Relaxed surfaces of Ho2Pt (Pnma)

Miller indices refer to the conventional cell with roughly a = 7.0 Å, b = 4.7 Å, c = 8.7 Å. A slab's termination, or an adsorbate's site, needn't be the most stable one. Unless it was free, the lattice is the bulk crystal's, which may come from another functional.

A (001) slab (8 Ho and 4 Pt atoms), relaxed in RPBE:
12
Lattice="4.8134 0 0 0 7.2073 0 0 0 22.6827" pbc="T T F"
Ho 3.61 7.006 7.679
Ho 1.203 2.699 8.308
Pt 1.203 5.477 8.549
Pt 3.61 1.724 9.734
Ho 3.61 4.63 9.998
Ho 1.203 0.087 10.535
Ho 1.203 3.69 12.148
Ho 3.61 1.026 12.685
Pt 3.61 5.328 12.949
Pt 1.203 1.873 14.133
Ho 1.203 6.302 14.374
Ho 3.61 3.402 15.004

A (001) slab with N added as an adsorbate (16 Ho, 1 N and 8 Pt atoms), relaxed in RPBE with the first 12 atoms held:
25
Lattice="4.8134 7.2073 0 -4.8134 7.2073 0 0 0 22.6827" pbc="T T F"
Ho -1.203 7.006 6.429
Ho 3.61 7.006 6.429
Ho 1.203 2.699 7.058
Ho 1.203 9.906 7.058
Pt -3.61 5.477 7.299
Pt 1.203 5.477 7.299
Pt -1.203 8.931 8.484
Pt 3.61 8.931 8.484
Ho -1.203 4.63 8.748
Ho -1.203 11.837 8.748
Ho -3.61 7.294 9.285
Ho 1.203 7.294 9.285
Ho 1.203 10.824 10.843
Ho 1.203 3.7 10.874
Ho -1.113 8.192 11.457
Ho 3.52 8.192 11.457
Pt -1.201 5.276 11.633
Pt -1.205 12.483 11.633
Pt -3.61 8.769 12.581
Pt 1.203 9.199 12.986
Ho -3.61 6.086 13.051
Ho 1.203 6.304 13.301
Ho -0.603 3.494 13.931
Ho -1.804 10.702 13.931
N 1.203 4.501 14.481

A (001) slab with N added as an adsorbate (16 Ho, 1 N and 8 Pt atoms), relaxed in RPBE with the first 12 atoms held:
25
Lattice="4.8134 7.2073 0 -4.8134 7.2073 0 0 0 22.6827" pbc="T T F"
Ho -1.203 7.006 6.429
Ho 3.61 7.006 6.429
Ho 1.203 2.699 7.058
Ho 1.203 9.906 7.058
Pt -3.61 5.477 7.299
Pt 1.203 5.477 7.299
Pt -1.203 8.931 8.484
Pt 3.61 8.931 8.484
Ho -1.203 4.63 8.748
Ho -1.203 11.837 8.748
Ho -3.61 7.294 9.285
Ho 1.203 7.294 9.285
Ho 1.222 3.911 10.977
Ho 1.185 11.118 10.977
Ho 3.61 8.558 11.315
Pt 3.61 5.595 11.357
Pt -1.203 5.484 11.532
Ho -1.203 8.36 11.593
Pt 1.128 2.105 12.973
Pt 1.279 9.312 12.973
Ho -4.147 6.512 13.452
Ho 1.741 6.512 13.452
Ho -1.203 3.733 13.696
Ho -1.203 10.813 13.995
N 3.61 5.708 14.286

A (001) slab with N2 added as an adsorbate (16 Ho, 2 N and 8 Pt atoms), relaxed in RPBE with the first 12 atoms held:
26
Lattice="4.8134 7.2073 0 -4.8134 7.2073 0 0 0 22.6827" pbc="T T F"
Ho -1.203 7.006 6.429
Ho 3.61 7.006 6.429
Ho 1.203 2.699 7.058
Ho 1.203 9.906 7.058
Pt -3.61 5.477 7.299
Pt 1.203 5.477 7.299
Pt -1.203 8.931 8.484
Pt 3.61 8.931 8.484
Ho -1.203 4.63 8.748
Ho -1.203 11.837 8.748
Ho -3.61 7.294 9.285
Ho 1.203 7.294 9.285
Ho 1.203 3.718 10.915
Ho 1.203 10.889 10.874
Ho -1.149 8.293 11.44
Ho 3.555 8.293 11.44
Pt -1.24 5.386 11.555
Pt -1.167 12.593 11.555
Pt -3.61 8.946 12.773
Ho -3.61 6.253 12.994
Pt 1.203 9.247 12.994
Ho 1.203 6.317 13.201
Ho -0.937 3.621 13.874
Ho -1.47 10.829 13.874
N 1.203 4.394 14.156
N 1.203 3.045 14.561

A (001) slab (16 Ho and 8 Pt atoms), relaxed in RPBE with the first 12 atoms held:
24
Lattice="4.8134 7.2073 0 -4.8134 7.2073 0 0 0 22.6827" pbc="T T F"
Ho -1.203 7.006 6.429
Ho 3.61 7.006 6.429
Ho 1.203 2.699 7.058
Ho 1.203 9.906 7.058
Pt -3.61 5.477 7.299
Pt 1.203 5.477 7.299
Pt -1.203 8.931 8.484
Pt 3.61 8.931 8.484
Ho -1.203 4.63 8.748
Ho -1.203 11.837 8.748
Ho -3.61 7.294 9.285
Ho 1.203 7.294 9.285
Ho 1.204 3.703 10.896
Ho 1.203 10.911 10.896
Ho -1.203 8.25 11.427
Ho 3.61 8.25 11.428
Pt -1.203 5.343 11.697
Pt -1.203 12.552 11.695
Pt 1.203 1.883 12.88
Pt 1.203 9.09 12.88
Ho -3.611 6.311 13.123
Ho 1.204 6.311 13.123
Ho -1.203 3.415 13.748
Ho -1.203 10.623 13.747
